Relaxed crystal structures

MgRu2O6 (P42/mnm), relaxed in r2SCAN+U:
{"group": "P4_2/mnm", "cell": {"a": 4.603, "c": 9.05}, "sites": [["Mg", "2a", 0, 0, 0], ["Ru", "4e", 0, 0, 0.3299], ["O", "4f", 0.3158, 0.3158, 0], ["O", "8j", 0.2999, 0.2999, 0.3265]]}
